Relaxed point defects in CaAl2Ge2O8 (P-3)

Each is one defect in a periodic cell, named by the atoms that it adds and removes. Nearby atoms may have rearranged, and its site needn't be the most stable one. Unless it was free, the lattice is the bulk crystal's, which may come from another functional.

Ca in place of one Ge atom (Al16Ca9Ge15O64, charge -2), loosely relaxed in r2SCAN:
104
Lattice="-5.2332 -9.0642 0 -10.4664 0 0 0 0 -14.992" pbc="T T T"
Ca -13.043 -4.584 -14.977
Ca -7.914 -4.517 -14.944
Ca -10.59 -8.993 -14.847
O -14.576 -7.34 -14.206
O -4.63 -4.476 -13.842
O -12.582 -8.999 -13.597
O -6.831 -6.188 -13.569
O -6.906 -2.79 -13.641
O -1.709 -2.807 -13.578
O -9.556 -1.705 -13.589
O -7.183 -9.013 -13.51
O -9.866 -4.542 -13.52
O -4.324 -1.652 -13.523
O -9.475 -7.356 -13.393
O -12.15 -6.171 -13.436
Al -5.076 -6.12 -13.38
Ge -5.277 -3.059 -12.981
Al -7.903 -1.465 -12.983
Ge -10.535 -3.016 -12.896
Al -2.663 -1.466 -12.932
Ge -7.795 -7.492 -12.806
Ge -13.287 -7.446 -12.796
Al -10.526 -6.047 -12.789
O -4.258 -6.569 -11.915
O -5.226 -3.426 -11.286
O -7.942 -1.764 -11.31
O -12.556 -7.87 -11.234
O -10.69 -2.945 -11.189
O -2.757 -1.356 -11.244
O -7.51 -7.3 -11.107
O -10.273 -5.886 -11.119
Ca -5.285 -6.042 -9.986
Al -12.947 -7.529 -9.574
Al -5.3 -3.022 -9.564
Ge -7.86 -1.468 -9.614
Al -10.488 -2.999 -9.49
Ge -2.664 -1.483 -9.526
Al -7.792 -7.568 -9.38
Ge -10.406 -6.03 -9.407
O -6.162 -1.542 -9.107
O -13.736 -9.019 -8.971
O -13.774 -6.149 -9.018
O -8.629 -9.054 -8.918
O -8.855 -2.757 -8.879
O -3.644 -2.828 -8.944
O -1.035 -1.695 -8.864
O -11.325 -7.413 -8.819
O -8.774 -6.234 -8.763
O -11.066 -4.502 -8.781
O -6.056 -4.336 -8.809
O -6.239 -7.571 -8.707
Ca -2.704 -4.592 -7.604
Ca -15.665 -9.044 -7.539
Ca -7.797 -4.505 -7.525
Ca -5.246 -0.04 -7.502
O -4.263 -7.379 -6.09
O -12.111 -6.202 -6.064
O -4.566 -4.551 -6.06
O -1.662 -2.865 -6.057
O -6.852 -2.809 -6.096
O -9.494 -1.703 -6.069
O -4.245 -1.694 -6.064
O -7.203 -0.011 -6.109
O -9.535 -7.423 -6.03
O -6.934 -6.206 -6.037
O -9.776 -4.554 -6.034
O -1.943 -0.015 -6.018
Ge -13.086 -7.55 -5.465
Al -5.268 -6.061 -5.504
Al -7.857 -1.514 -5.463
Ge -7.874 -7.567 -5.411
Al -10.473 -6.054 -5.436
Ge -10.476 -3.041 -5.444
Ge -5.224 -3.034 -5.435
Al -2.611 -1.528 -5.417
O -5.317 -6.137 -3.802
O -7.806 -1.61 -3.766
O -13.035 -7.645 -3.747
O -7.946 -7.561 -3.684
O -10.511 -6.018 -3.727
O -5.202 -3.065 -3.713
O -10.49 -2.988 -3.721
O -2.669 -1.5 -3.711
Al -13.132 -7.522 -2.052
Ge -5.283 -6.018 -2.097
Ge -7.859 -1.498 -2.059
Al -7.882 -7.563 -1.99
Ge -10.496 -6.041 -2.018
Al -10.484 -3.006 -2.032
Al -5.269 -3.015 -2.014
Ge -2.672 -1.512 -1.997
O -3.585 -6.088 -1.59
O -13.808 -9.052 -1.48
O -6.006 -4.523 -1.452
O -6.231 -7.358 -1.396
O -11.121 -4.51 -1.37
O -3.638 -2.852 -1.351
O -8.85 -2.818 -1.382
O -6.216 -1.653 -1.394
O -1.015 -1.703 -1.385
O -8.549 -9.06 -1.32
O -11.511 -7.338 -1.35
O -8.865 -6.243 -1.337
Ca -10.475 -0.043 -0.034

Ca in place of one Ge atom (Al16Ca9Ge15O64, charge -1, atomic moments summing to 0.8 μB), loosely relaxed in r2SCAN:
104
Lattice="-5.2332 -9.0642 0 -10.4664 0 0 0 0 -14.992" pbc="T T T"
Ca -7.919 -4.511 -14.956
Ca -10.562 -9 -14.871
O -14.581 -7.357 -14.164
O -4.606 -4.462 -13.837
O -12.554 -9 -13.589
O -6.901 -2.793 -13.633
O -1.703 -2.793 -13.573
O -9.548 -1.694 -13.586
O -7.17 -9.007 -13.489
O -6.819 -6.173 -13.547
O -9.856 -4.53 -13.514
O -4.323 -1.644 -13.505
O -9.461 -7.353 -13.381
O -12.132 -6.165 -13.443
Al -5.07 -6.092 -13.396
Ge -5.272 -3.053 -12.974
Al -7.895 -1.467 -12.984
Ge -10.528 -3.005 -12.896
Al -2.661 -1.46 -12.92
Ge -13.238 -7.453 -12.82
Ge -7.785 -7.485 -12.798
Al -10.505 -6.036 -12.791
O -4.226 -6.557 -11.927
O -5.245 -3.461 -11.279
O -7.931 -1.734 -11.304
O -12.541 -7.845 -11.234
O -10.684 -2.934 -11.188
O -2.775 -1.355 -11.231
O -7.485 -7.289 -11.091
O -10.273 -5.896 -11.113
Ca -5.415 -6.033 -10.1
Al -12.95 -7.574 -9.58
Al -5.303 -3.027 -9.562
Ge -7.865 -1.488 -9.602
Al -10.498 -3 -9.491
Ge -2.67 -1.495 -9.519
Al -7.822 -7.576 -9.373
Ge -10.418 -6.026 -9.403
O -13.836 -6.15 -9.121
O -6.168 -1.552 -9.091
O -13.752 -9.03 -8.966
O -8.863 -2.773 -8.876
O -3.647 -2.849 -8.942
O -1.04 -1.692 -8.858
O -3.399 0 -8.903
O -11.365 -7.388 -8.793
O -8.789 -6.239 -8.753
O -11.102 -4.503 -8.793
O -6.067 -4.358 -8.82
O -6.237 -7.573 -8.724
Ca -2.695 -4.56 -7.566
Ca -7.813 -4.503 -7.491
Ca -10.443 -0.008 -7.501
Ca -5.253 -0.041 -7.475
O -4.242 -7.347 -6.137
O -12.109 -6.196 -6.076
O -6.92 -6.223 -6.056
O -4.576 -4.543 -6.08
O -1.663 -2.866 -6.07
O -6.857 -2.803 -6.099
O -9.495 -1.702 -6.071
O -4.246 -1.697 -6.07
O -7.21 -0.003 -6.108
O -9.527 -7.422 -6.033
O -9.782 -4.554 -6.046
O -1.94 -0.019 -6.025
Ge -13.082 -7.541 -5.46
Al -5.261 -6.055 -5.503
Al -7.859 -1.508 -5.456
Ge -7.869 -7.571 -5.407
Al -10.47 -6.055 -5.437
Ge -10.477 -3.042 -5.448
Ge -5.232 -3.029 -5.433
Al -2.613 -1.529 -5.42
O -5.289 -6.144 -3.804
O -7.805 -1.591 -3.761
O -13.055 -7.624 -3.746
O -7.929 -7.554 -3.685
O -10.506 -6.023 -3.731
O -5.207 -3.08 -3.715
O -10.494 -2.987 -3.729
O -2.675 -1.5 -3.718
Ge -5.279 -6.026 -2.097
Ge -7.857 -1.496 -2.053
Al -7.876 -7.565 -1.989
Al -13.128 -7.526 -2.047
Ge -10.488 -6.049 -2.021
Al -10.48 -3.011 -2.04
Al -5.269 -3.022 -2.015
Ge -2.673 -1.518 -2.005
O -13.803 -9.051 -1.463
O -3.594 -6.113 -1.544
O -6.226 -7.362 -1.388
O -11.504 -7.345 -1.355
O -11.112 -4.516 -1.377
O -5.999 -4.533 -1.448
O -3.638 -2.855 -1.355
O -8.849 -2.817 -1.385
O -6.214 -1.66 -1.389
O -1.017 -1.714 -1.389
O -8.861 -6.248 -1.333
O -3.303 -0.001 -1.32
Ca -13.021 -4.55 -0.001
Ca -10.49 -0.065 -0.046

Al in place of one O atom (Al17Ca8Ge16O63, charge +1), loosely relaxed in r2SCAN:
104
Lattice="-5.2332 -9.0642 0 -10.4664 0 0 0 0 -14.992" pbc="T T T"
O -12.419 -9.055 -13.563
O -7.155 -9.05 -13.567
O -9.491 -7.377 -13.606
O -12.094 -6.204 -13.594
O -9.78 -4.549 -13.594
O -12.106 -2.854 -13.564
O -9.459 -1.706 -13.593
O -4.237 -1.672 -13.611
O -4.285 -7.313 -13.521
O -6.857 -2.839 -13.529
O -6.858 -6.128 -13.398
O -4.532 -4.548 -13.363
Ge -7.864 -7.515 -12.982
Al -10.466 -6.038 -12.956
Ge -10.442 -3.036 -12.952
Al -2.618 -1.524 -12.985
Ge -13.081 -7.532 -12.945
Ge -5.215 -2.979 -12.894
Al -7.841 -1.498 -12.908
Al -5.213 -6.042 -12.71
Al -6.001 -9.052 -11.268
O -10.295 -6.187 -11.265
O -7.577 -7.728 -11.244
O -13.115 -7.403 -11.236
O -10.448 -3.076 -11.232
O -4.953 -2.775 -11.204
O -7.747 -1.536 -11.213
O -2.287 -1.293 -11.25
Ge -5.24 -6.032 -9.959
Ge -10.506 -6.039 -9.556
Al -13.134 -7.518 -9.532
Al -7.884 -7.509 -9.506
Al -10.479 -3.02 -9.524
Al -5.262 -3.018 -9.533
Ge -7.859 -1.505 -9.496
Ge -2.659 -1.518 -9.5
O -5.969 -4.561 -9.135
O -8.583 -9.043 -8.96
O -6.199 -7.351 -9.048
O -3.683 -6.183 -9.013
O -11.198 -4.525 -8.954
O -13.746 -9.041 -8.882
O -11.489 -7.355 -8.897
O -8.853 -6.194 -8.91
O -3.604 -2.859 -8.895
O -8.854 -2.838 -8.877
O -0.988 -1.659 -8.912
O -6.223 -1.717 -8.832
Ca -10.517 -9.044 -7.463
Ca -5.232 -8.964 -7.495
Ca -2.689 -4.606 -7.506
Ca -7.788 -4.536 -7.522
O -12.442 -9.055 -6.086
O -9.504 -7.37 -6.094
O -4.254 -7.331 -6.084
O -12.097 -6.209 -6.09
O -6.875 -6.247 -6.109
O -9.796 -4.522 -6.132
O -4.631 -4.514 -6.117
O -1.679 -2.862 -6.127
O -6.921 -2.827 -6.086
O -4.283 -1.674 -6.103
O -9.533 -1.65 -6.106
O -1.98 -0.015 -6.135
Ge -7.862 -7.57 -5.45
Al -10.455 -6.019 -5.461
Ge -10.491 -3.015 -5.489
Al -7.896 -1.495 -5.459
Al -2.635 -1.523 -5.478
Ge -13.081 -7.534 -5.432
Al -5.254 -6.025 -5.443
Ge -5.272 -2.997 -5.448
O -10.417 -6.052 -3.76
O -10.479 -3.038 -3.768
O -7.881 -1.461 -3.759
O -2.625 -1.512 -3.775
O -7.802 -7.579 -3.736
O -13.088 -7.508 -3.721
O -5.249 -5.995 -3.739
O -5.263 -2.998 -3.733
Al -10.473 -3.009 -2.069
Ge -7.853 -1.504 -2.051
Ge -2.609 -1.492 -2.062
Al -13.066 -7.542 -2.03
Al -7.847 -7.536 -2.041
Ge -10.455 -6.018 -2.047
Ge -5.225 -6.03 -2.025
Al -5.221 -3.011 -2.039
O -13.721 -9.048 -1.376
O -8.507 -9.045 -1.393
O -11.429 -7.358 -1.394
O -6.222 -7.345 -1.357
O -14.053 -6.234 -1.368
O -8.809 -6.2 -1.39
O -11.143 -4.509 -1.406
O -8.835 -2.84 -1.412
O -3.585 -2.824 -1.396
O -11.426 -1.665 -1.415
O -6.214 -1.7 -1.389
O -5.852 -4.51 -1.344
Ca -15.652 -9.045 -0.028
Ca -7.826 -4.494 -0.012
Ca -2.638 -4.536 -0.006
Ca -5.257 -0.005 -0.05

Al in place of one O atom (Al17Ca8Ge16O63, charge +3), loosely relaxed in r2SCAN:
104
Lattice="-5.2332 -9.0642 0 -10.4664 0 0 0 0 -14.992" pbc="T T T"
Ca -12.932 -4.368 -14.973
Ca -5.326 -0.109 -14.966
Al -5.159 -6.029 -14.399
O -6.886 -6.199 -14.072
O -2.041 -0.046 -13.806
O -4.512 -4.552 -13.745
O -9.985 -4.622 -13.573
O -9.514 -7.405 -13.525
O -1.668 -2.818 -13.486
O -9.509 -1.772 -13.451
O -4.32 -1.723 -13.472
O -12.565 -9.062 -13.448
O -12.315 -6.273 -13.439
O -6.911 -2.935 -13.422
Ge -7.775 -7.506 -13.284
O -4.619 -7.381 -13.217
Al -10.596 -6.135 -12.911
Ge -5.227 -3.15 -12.903
Al -2.663 -1.473 -12.93
Ge -13.281 -7.594 -12.808
Ge -10.514 -3.094 -12.817
Al -7.871 -1.581 -12.807
O -7.113 -7.391 -11.612
Al -5.26 -7.379 -11.334
O -2.361 -1.217 -11.276
O -10.713 -6.319 -11.228
O -5.003 -3.289 -11.182
O -13.832 -7.676 -11.097
O -10.385 -3.253 -11.125
O -7.789 -1.415 -11.125
Ge -4.926 -5.541 -9.91
Al -7.603 -7.517 -9.808
O -5.825 -7.588 -9.558
Ge -10.383 -6.075 -9.543
Al -5.115 -2.858 -9.485
Ge -2.445 -1.406 -9.55
Al -13.102 -7.475 -9.393
Al -10.348 -3.045 -9.427
Ge -7.776 -1.437 -9.403
O -8.619 -6.187 -9.248
O -8.357 -8.906 -9.042
O -11.415 -7.371 -8.881
O -13.923 -5.996 -8.937
O -3.454 -2.712 -8.929
O -11.284 -1.649 -8.9
O -6.08 -1.536 -8.901
O -10.96 -4.576 -8.798
O -5.757 -4.382 -8.84
O -8.712 -2.811 -8.812
O -13.654 -9 -8.714
Ca -15.644 -8.974 -7.451
Ca -7.757 -4.515 -7.487
Ca -10.422 -8.978 -7.412
Ca -13.015 -4.489 -7.419
O -7.173 -9.042 -6.152
O -9.412 -7.268 -6.156
O -6.745 -6.244 -6.212
O -12.039 -2.776 -6.188
O -9.719 -4.53 -6.086
O -6.878 -2.759 -6.059
O -9.45 -1.614 -6.071
O -4.247 -1.646 -6.094
O -14.646 -7.335 -5.974
O -4.526 -4.441 -6.045
O -12.094 -6.139 -5.91
O -12.317 -8.958 -5.819
Ge -7.784 -7.51 -5.509
Al -5.165 -5.975 -5.476
Ge -10.412 -2.994 -5.516
Al -2.585 -1.495 -5.53
Al -10.411 -6.007 -5.397
Ge -5.235 -2.948 -5.398
Al -7.83 -1.434 -5.372
Ge -13.046 -7.462 -5.191
O -7.624 -7.412 -3.789
O -5.15 -5.743 -3.751
O -10.509 -3.245 -3.817
O -2.587 -1.549 -3.828
O -10.422 -6.433 -3.726
O -5.392 -2.856 -3.676
O -8.046 -1.387 -3.674
O -13.312 -7.313 -3.464
Ge -5.442 -6.215 -2.155
Al -7.992 -7.664 -2.136
Al -10.59 -3.106 -2.146
Ge -2.795 -1.624 -2.14
Ge -10.552 -6.175 -2.035
Al -5.368 -3.172 -2.001
Ge -7.938 -1.548 -1.984
Al -13.24 -7.571 -1.778
O -6.316 -7.596 -1.481
O -11.195 -4.624 -1.474
O -3.491 -0.095 -1.546
O -8.905 -6.347 -1.373
O -3.715 -2.967 -1.422
O -9.027 -2.818 -1.378
O -1.176 -1.88 -1.431
O -5.982 -4.728 -1.284
O -6.356 -1.891 -1.253
O -11.593 -7.365 -1.2
O -8.564 -0.065 -1.214
O -4.009 -6.436 -0.917
Ca -8.108 -4.459 -0.05
Ca -10.571 -0.395 -0.102

Al in place of one O atom (Al17Ca8Ge16O63, charge +5), loosely relaxed in r2SCAN:
104
Lattice="-5.2332 -9.0642 0 -10.4664 0 0 0 0 -14.992" pbc="T T T"
O -6.692 -6.452 -13.699
O -9.334 -1.811 -13.706
O -14.524 -7.602 -13.603
O -11.86 -6.343 -13.511
O -4.377 -4.706 -13.519
O -12.084 -3.026 -13.469
O -4.319 -1.851 -13.496
O -6.966 -0.17 -13.53
O -9.303 -7.532 -13.353
O -6.841 -3.118 -13.437
Al -5.038 -6.264 -13.097
O -1.635 -0.269 -13.058
Ge -12.868 -7.702 -12.963
Al -7.724 -1.651 -12.971
Ge -7.634 -7.672 -12.917
O -9.702 -4.555 -12.907
Ge -5.19 -3.274 -12.909
Ge -10.402 -2.955 -12.925
Al -2.7 -1.773 -12.95
Al -10.315 -6.193 -12.711
O -5.315 -6.375 -11.372
O -10.633 -2.014 -11.335
O -12.843 -7.521 -11.245
O -7.744 -1.693 -11.249
O -2.826 -1.498 -11.183
Al -1.273 -0.529 -11.17
O -7.398 -7.924 -11.077
O -5.011 -3.489 -11.082
O -10.037 -6.578 -10.969
Ge -5.024 -5.197 -10.165
Al -8.701 -7.374 -9.976
Al -13.25 -7.266 -9.611
Al -10.618 -2.611 -9.63
Ge -8.018 -1.231 -9.603
Ge -10.619 -5.795 -9.383
O -11.321 -4.183 -9.36
Al -5.529 -2.804 -9.412
Ge -3.031 -1.33 -9.393
O -1.215 -1.111 -9.257
O -3.66 -5.768 -9.229
O -14.041 -8.777 -9.11
O -9.006 -8.848 -9.071
O -6.163 -4.413 -9.045
O -9.071 -2.481 -8.882
O -6.38 -1.386 -8.927
O -8.941 -6.046 -8.815
O -11.73 -6.97 -8.715
O -3.869 -2.691 -8.743
Ca -7.925 -4.442 -7.367
Ca -10.664 -8.888 -7.29
Ca -2.728 -4.522 -7.346
Ca -15.632 -9.021 -7.23
O -12.654 -8.986 -6.165
O -7.266 -8.982 -6.188
O -4.297 -7.184 -6.187
O -9.96 -4.484 -6.173
O -4.688 -4.407 -6.17
O -6.906 -2.708 -6.155
O -1.702 -2.702 -6.21
O -9.554 -7.279 -6.065
O -6.931 -6.153 -6.113
O -4.327 -1.536 -6.054
O -12.176 -6.124 -5.955
O -9.574 -1.649 -5.981
Al -5.303 -5.911 -5.473
Ge -13.189 -7.465 -5.4
Ge -7.905 -7.486 -5.443
Al -10.516 -5.971 -5.369
Ge -10.586 -2.993 -5.423
Ge -5.289 -2.901 -5.433
Al -7.913 -1.452 -5.421
Al -2.671 -1.406 -5.449
O -5.117 -5.982 -3.791
O -2.504 -1.435 -3.756
O -13.172 -7.702 -3.715
O -7.813 -7.551 -3.734
O -10.391 -6.057 -3.684
O -10.619 -3.174 -3.724
O -5.173 -3.001 -3.732
O -7.757 -1.595 -3.75
Ge -5.109 -6.126 -2.087
Ge -2.481 -1.61 -2.05
Al -7.724 -7.672 -2.042
Al -12.976 -7.649 -2.034
Ge -10.325 -6.139 -1.981
Al -10.355 -3.138 -2.042
Al -5.105 -3.125 -2.041
Ge -7.704 -1.617 -2.046
O -6.064 -7.487 -1.461
O -11.346 -7.462 -1.385
O -13.956 -6.336 -1.374
O -5.755 -4.629 -1.361
O -8.704 -2.957 -1.448
O -3.459 -2.948 -1.406
O -11.324 -1.829 -1.352
O -8.706 -6.396 -1.295
O -6.093 -1.837 -1.329
O -8.318 -0.106 -1.344
O -3.072 -0.107 -1.268
O -10.893 -4.625 -1.232
Ca -10.264 -0.107 -0.197
Ca -12.925 -4.686 -0.097
Ca -7.734 -4.619 -0.141
Ca -5.165 -0.096 -0.11

Al in place of one O atom (Al17Ca8Ge16O63, charge -1), loosely relaxed in r2SCAN:
104
Lattice="-5.2332 -9.0642 0 -10.4664 0 0 0 0 -14.992" pbc="T T T"
Ca -12.959 -4.533 -14.961
Ca -10.438 -8.974 -14.878
O -6.813 -6.158 -14.29
O -14.534 -7.324 -13.723
O -11.876 -6.219 -13.737
O -9.666 -4.456 -13.633
O -4.504 -4.522 -13.56
O -12.032 -2.817 -13.575
O -9.38 -1.632 -13.572
O -1.829 -0.038 -13.602
O -12.315 -8.98 -13.515
O -9.2 -7.332 -13.481
Al -5.256 -6.091 -13.5
O -6.834 -2.799 -13.499
O -4.223 -1.686 -13.5
Ge -7.459 -7.415 -13.057
Al -10.286 -6.008 -13.042
Ge -10.371 -2.974 -12.957
Ge -5.196 -3.03 -12.857
Al -2.559 -1.491 -12.922
Al -7.76 -1.396 -12.882
Ge -12.915 -7.401 -12.693
Al -5.766 -7.517 -11.277
O -10.262 -5.907 -11.338
O -5.232 -3.31 -11.154
O -10.355 -2.9 -11.245
O -2.664 -1.635 -11.223
O -7.644 -1.381 -11.171
O -7.492 -7.876 -10.982
O -14.809 -8.261 -10.743
Al -13.47 -7.681 -9.708
Ge -10.627 -6.079 -9.672
Al -10.46 -3.029 -9.555
Ge -5.395 -5.972 -9.498
Al -5.214 -3.048 -9.455
Ge -7.816 -1.53 -9.462
Ge -2.619 -1.543 -9.506
Al -7.933 -7.608 -9.3
O -11.698 -7.434 -9.296
O -11.219 -4.534 -9.006
O -9.05 -6.332 -8.865
O -3.682 -6.23 -8.908
O -8.812 -2.905 -8.915
O -3.566 -2.894 -8.862
O -11.421 -1.687 -8.895
O -6.152 -1.702 -8.854
O -3.366 -0.09 -8.8
O -5.917 -4.457 -8.683
O -8.382 -0.072 -8.64
O -6.393 -7.252 -8.526
Ca -10.622 -8.982 -7.556
Ca -5.235 -9.026 -7.496
Ca -7.902 -4.589 -7.485
Ca -2.662 -4.598 -7.542
O -12.1 -6.264 -6.171
O -9.873 -4.512 -6.173
O -7.177 -9.05 -6.058
O -9.499 -7.363 -6.12
O -4.288 -7.349 -6.069
O -4.559 -4.494 -6.076
O -6.925 -2.852 -6.084
O -1.708 -2.822 -6.118
O -9.513 -1.672 -6.126
O -4.312 -1.621 -6.099
O -12.42 -9.056 -6.036
O -6.928 -6.149 -5.976
Al -10.481 -6.031 -5.51
Al -5.251 -5.997 -5.462
Ge -10.52 -2.997 -5.507
Ge -5.262 -2.982 -5.461
Al -7.883 -1.506 -5.468
Al -2.667 -1.484 -5.459
Ge -13.106 -7.538 -5.438
Ge -7.871 -7.544 -5.422
O -10.467 -5.952 -3.818
O -5.215 -5.944 -3.773
O -10.454 -2.98 -3.796
O -2.64 -1.523 -3.754
O -7.867 -1.416 -3.774
O -7.957 -7.598 -3.712
O -13.085 -7.43 -3.728
O -5.275 -2.937 -3.741
Ge -10.402 -5.997 -2.103
Ge -5.185 -6.015 -2.068
Al -10.458 -2.965 -2.102
Ge -7.795 -1.434 -2.067
Al -13.021 -7.478 -2.026
Al -7.798 -7.523 -2.017
Al -5.189 -2.985 -2.044
Ge -2.606 -1.459 -2.035
O -6.095 -7.45 -1.554
O -11.356 -7.349 -1.464
O -8.758 -6.146 -1.457
O -8.833 -2.739 -1.458
O -13.668 -8.989 -1.405
O -8.485 -9.015 -1.354
O -14.006 -6.147 -1.405
O -11.075 -4.483 -1.446
O -5.848 -4.497 -1.419
O -3.561 -2.811 -1.386
O -6.176 -1.671 -1.377
O -11.414 -1.648 -1.431
Ca -7.841 -4.329 -0.109
Ca -10.333 -0.015 -0.021

Al in place of one O atom (Al17Ca8Ge16O63, charge -3), loosely relaxed in r2SCAN:
104
Lattice="-5.2332 -9.0642 0 -10.4664 0 0 0 0 -14.992" pbc="T T T"
Ca -2.639 -4.49 -14.985
Ca -0.067 -0.011 -14.982
Ca -10.472 -9.03 -14.927
O -14.577 -7.337 -14.139
O -6.895 -6.217 -13.993
O -12.045 -6.158 -13.918
O -9.474 -7.31 -13.82
O -12.371 -9.024 -13.63
O -7.226 -9.037 -13.58
O -4.588 -4.635 -13.605
O -9.766 -4.449 -13.64
O -1.632 -2.78 -13.591
O -4.294 -1.79 -13.596
O -6.897 -2.842 -13.526
O -9.455 -1.611 -13.539
Al -5.269 -6.286 -13.317
Al -10.472 -6.026 -13.193
Ge -10.448 -2.966 -12.957
Al -2.663 -1.458 -12.964
Ge -13.091 -7.393 -12.93
Ge -5.249 -3.138 -12.911
Al -7.791 -1.412 -12.925
Ge -7.854 -7.377 -12.828
O -10.634 -6.007 -11.475
O -2.913 -1.599 -11.275
Al -5.498 -7.691 -11.181
O -5.275 -3.402 -11.202
O -10.473 -2.935 -11.238
O -7.699 -1.435 -11.208
O -14.53 -8.276 -10.424
O -6.78 -8.576 -10.29
Ge -10.534 -6.071 -9.768
Ge -2.463 -1.266 -9.626
Al -10.405 -3.019 -9.54
Al -5.022 -2.981 -9.549
Ge -7.726 -1.508 -9.486
Al -13.325 -7.653 -9.364
Ge -5.341 -5.959 -9.355
Al -7.738 -7.61 -9.163
O -11.558 -7.401 -9.184
O -8.863 -6.255 -9.168
O -11.088 -4.561 -8.992
O -3.394 -2.724 -8.953
O -6.025 -1.651 -8.999
O -8.735 -2.885 -8.944
O -11.346 -1.699 -8.864
O -3.606 -6.205 -8.684
O -3.376 -0.004 -8.681
O -5.714 -4.331 -8.641
O -8.142 -0.133 -8.415
O -6.425 -6.978 -8.154
Ca -10.615 -9.021 -7.565
Ca -5.196 -8.988 -7.569
Ca -7.766 -4.609 -7.561
Ca -2.609 -4.428 -7.594
O -9.447 -7.277 -6.213
O -12.098 -6.189 -6.156
O -9.806 -4.463 -6.19
O -6.875 -2.774 -6.152
O -7.125 -8.985 -6.064
O -1.639 -2.763 -6.139
O -9.48 -1.604 -6.116
O -4.265 -1.608 -6.112
O -4.272 -7.351 -6.038
O -4.508 -4.481 -6.044
O -12.326 -9.001 -5.921
O -6.955 -6.005 -5.794
Al -10.452 -5.979 -5.552
Ge -10.459 -2.955 -5.512
Ge -5.232 -2.96 -5.486
Al -7.841 -1.459 -5.467
Al -2.616 -1.433 -5.504
Ge -13.077 -7.48 -5.412
Ge -7.852 -7.485 -5.433
Al -5.226 -5.979 -5.443
O -10.462 -5.99 -3.855
O -5.194 -5.986 -3.753
O -10.456 -3.017 -3.797
O -5.306 -2.928 -3.768
O -2.623 -1.57 -3.806
O -7.919 -1.542 -3.773
O -8.013 -7.697 -3.737
O -13.085 -7.458 -3.705
Ge -10.459 -6.03 -2.132
Al -10.483 -3.009 -2.099
Al -5.264 -2.986 -2.07
Ge -7.878 -1.464 -2.059
Ge -2.642 -1.483 -2.09
Al -13.078 -7.495 -1.999
Al -7.85 -7.531 -2.044
Ge -5.208 -6.009 -2.045
O -13.787 -9.014 -1.455
O -11.386 -7.406 -1.513
O -6.171 -7.406 -1.534
O -8.792 -6.135 -1.535
O -3.529 -6.079 -1.502
O -11.146 -4.52 -1.489
O -0.995 -1.692 -1.462
O -8.511 -9.043 -1.409
O -5.915 -4.495 -1.436
O -8.871 -2.793 -1.418
O -3.628 -2.81 -1.446
O -6.238 -1.669 -1.416
Ca -7.861 -4.478 -0.024

Al in place of one O atom (Al17Ca8Ge16O63, charge +2, atomic moments summing to 0.8 μB), loosely relaxed in r2SCAN:
104
Lattice="-5.2332 -9.0642 0 -10.4664 0 0 0 0 -14.992" pbc="T T T"
Ca -12.922 -4.344 -14.982
Ca -5.347 -0.053 -14.933
Al -5.023 -6.09 -14.227
O -6.785 -6.197 -14.071
O -4.484 -4.517 -13.754
O -1.998 -0.032 -13.807
O -12.185 -6.217 -13.711
O -9.847 -4.554 -13.571
O -9.438 -7.358 -13.55
O -6.886 -2.875 -13.471
O -12.067 -2.79 -13.525
O -4.269 -1.713 -13.528
O -12.503 -9.026 -13.429
O -9.473 -1.712 -13.43
Ge -7.71 -7.487 -13.284
O -4.544 -7.398 -13.112
Al -10.551 -6.072 -13.017
Al -2.623 -1.47 -12.959
Ge -5.214 -3.107 -12.933
Ge -10.454 -3.057 -12.824
Al -7.828 -1.514 -12.798
Ge -13.042 -7.498 -12.607
O -7.093 -7.434 -11.588
Al -5.232 -7.491 -11.323
O -10.706 -6.231 -11.319
O -2.368 -1.245 -11.292
O -5.022 -3.219 -11.22
O -10.435 -3.214 -11.127
O -7.759 -1.539 -11.099
O -14.012 -7.95 -10.896
Al -7.659 -7.53 -9.808
Ge -4.966 -5.688 -9.793
Ge -10.445 -6.086 -9.617
Ge -2.472 -1.439 -9.57
O -5.908 -7.531 -9.45
Al -5.127 -2.921 -9.517
Al -10.381 -3.065 -9.429
Ge -7.779 -1.511 -9.379
Al -13.179 -7.59 -9.328
O -8.688 -6.209 -9.273
O -8.403 -8.943 -9.069
O -11.448 -7.415 -8.97
O -3.463 -2.763 -8.951
O -11.315 -1.663 -8.893
O -6.082 -1.614 -8.874
O -13.979 -6.121 -8.788
O -11.019 -4.602 -8.83
O -5.784 -4.423 -8.832
O -8.748 -2.872 -8.8
O -8.372 -0.052 -8.557
Ca -10.46 -8.994 -7.455
Ca -7.787 -4.545 -7.496
Ca -5.208 -8.985 -7.444
Ca -13.039 -4.504 -7.426
O -7.208 -9.052 -6.179
O -9.443 -7.268 -6.197
O -6.773 -6.252 -6.198
O -12.063 -2.79 -6.176
O -9.751 -4.525 -6.098
O -6.911 -2.761 -6.078
O -4.259 -1.658 -6.133
O -9.478 -1.61 -6.063
O -4.556 -4.465 -6.045
O -14.681 -7.363 -5.937
O -12.125 -6.153 -5.931
O -12.318 -8.958 -5.786
Ge -7.823 -7.525 -5.527
Ge -10.433 -2.993 -5.507
Al -2.61 -1.501 -5.536
Al -10.44 -6.011 -5.427
Al -5.194 -5.994 -5.446
Ge -5.261 -2.953 -5.44
Al -7.853 -1.433 -5.374
Ge -13.07 -7.465 -5.175
O -7.71 -7.459 -3.812
O -10.519 -3.219 -3.805
O -2.589 -1.529 -3.836
O -10.434 -6.369 -3.75
O -5.18 -5.783 -3.729
O -5.389 -2.817 -3.724
O -8.078 -1.407 -3.678
O -13.312 -7.284 -3.452
Al -7.984 -7.65 -2.137
Ge -10.534 -6.15 -2.051
Ge -5.46 -6.145 -2.097
Al -10.569 -3.081 -2.13
Ge -2.777 -1.593 -2.14
Al -5.364 -3.102 -2.047
Ge -7.936 -1.507 -1.984
Al -13.239 -7.527 -1.76
O -6.314 -7.573 -1.505
O -11.175 -4.603 -1.474
O -3.707 -2.949 -1.465
O -3.481 -0.077 -1.535
O -8.887 -6.316 -1.395
O -6.044 -4.62 -1.382
O -9.009 -2.783 -1.359
O -1.156 -1.845 -1.433
O -11.563 -7.375 -1.269
O -6.332 -1.81 -1.298
O -8.571 -0.025 -1.229
O -4.028 -6.395 -0.881
Ca -8.017 -4.431 -0.053
Ca -10.529 -0.359 -0.062
